Relaxed structures: Zn0.0625Cd0.9375Se/Zn0.25Mg0.75Se on Zn0.375Cd0.625Se(001)

Each layer is strained to the substrate's lattice, and an alloy is one quasirandom cell.

A superlattice of the two layers (Cd22Mg17Se48Zn9), relaxed in r2SCAN:
96
Lattice="8.4004 0 0 0 8.4004 0 0 0 36.16" pbc="T T T"
Cd 0.031 4.206 0.745
Cd 4.177 4.204 0.712
Zn 0.038 8.399 0.77
Cd 4.184 8.397 0.76
Se 6.418 0 2.199
Se 2.001 -0.001 2.255
Se 2.117 4.203 2.348
Se 6.292 4.202 2.293
Cd 2.091 2.075 3.895
Cd 6.319 2.075 3.86
Cd 2.091 6.328 3.898
Cd 6.319 6.327 3.861
Se 4.215 2.094 5.469
Se 8.394 2.101 5.492
Se 4.216 6.309 5.47
Se 8.394 6.301 5.493
Cd -0.001 0.001 7.086
Cd 4.207 0.001 7.081
Cd -0.001 4.201 7.09
Cd 4.207 4.201 7.086
Se 2.103 0.001 8.674
Se 6.303 0.001 8.68
Se 2.095 4.201 8.697
Se 6.31 4.201 8.703
Cd 2.073 2.087 10.293
Cd 6.331 2.087 10.294
Cd 2.073 6.315 10.293
Cd 6.33 6.315 10.294
Se 4.203 2.112 11.847
Se 4.203 6.29 11.848
Se 0 1.993 11.944
Se 0 6.408 11.944
Cd 4.207 0.001 13.427
Zn 8.397 0.001 13.407
Cd 8.396 4.201 13.416
Cd 4.207 4.201 13.456
Se 1.983 0.002 14.868
Se 6.42 0.001 14.889
Se 2.086 4.2 15.019
Se 6.317 4.201 15.041
Cd 2.058 2.049 16.545
Cd 2.059 6.353 16.542
Cd 6.343 2.049 16.574
Cd 6.342 6.353 16.574
Se 4.185 2.081 18.114
Se 4.185 6.322 18.11
Se 0.016 2.026 18.226
Se 0.017 6.374 18.221
Mg 0.018 4.203 19.605
Mg 4.169 4.204 19.557
Zn 0.026 8.398 19.638
Mg 4.175 8.399 19.587
Se 6.281 4.21 20.998
Se 6.345 8.392 20.973
Se 2.104 4.206 21.101
Se 2.048 8.398 21.074
Zn 2.079 2.097 22.444
Mg 6.302 2.096 22.424
Zn 2.078 6.308 22.46
Mg 6.302 6.305 22.457
Se 0.047 2.102 23.844
Se 4.137 2.094 23.825
Se 0.057 6.298 23.88
Se 4.126 6.304 23.86
Mg 0.034 0.017 25.331
Mg 4.157 0.016 25.324
Mg 0.033 4.183 25.338
Mg 4.154 4.181 25.33
Se 2.099 0.055 26.847
Se 6.298 4.199 26.768
Se 6.293 8.399 26.75
Se 2.09 4.137 26.865
Mg 6.3 2.088 28.241
Mg 6.304 6.31 28.246
Zn 2.086 2.082 28.263
Mg 2.096 6.306 28.261
Se 0.058 2.044 29.683
Se 4.134 2.111 29.654
Se 0.006 6.349 29.732
Se 4.196 6.285 29.707
Zn 0.043 0.008 31.11
Mg 4.167 0.011 31.123
Mg 0.034 4.186 31.134
Mg 4.158 4.186 31.177
Se 6.368 0.016 32.456
Se 2.034 0.003 32.587
Se 6.32 4.187 32.56
Se 2.068 4.198 32.692
Mg 6.348 6.337 33.95
Zn 2.056 2.065 34
Mg 6.348 2.066 33.979
Zn 2.057 6.337 33.994
Se 4.147 2.081 35.301
Se 4.153 6.321 35.289
Se 0.055 6.42 35.44
Se 0.061 1.985 35.452
